Relaxed crystal structures

NaLiAl2S4 (Pc), relaxed in r2SCAN:
{"group": "Pn", "cell": {"a": 6.298, "b": 6.551, "c": 8.352, "beta": 90.16}, "sites": [["Li", "2a", 0.01, 0.8335, 0.1225], ["Na", "2a", 0.5017, 0.6765, 0.8804], ["Al", "2a", 0.0164, 0.823, 0.6271], ["Al", "2a", 0.5181, 0.6871, 0.3751], ["S", "2a", 0.373, 0.8202, 0.5969], ["S", "2a", 0.8747, 0.7208, 0.3917], ["S", "2a", 0.3968, 0.8545, 0.1588], ["S", "2a", 0.9369, 0.6497, 0.8556]]}
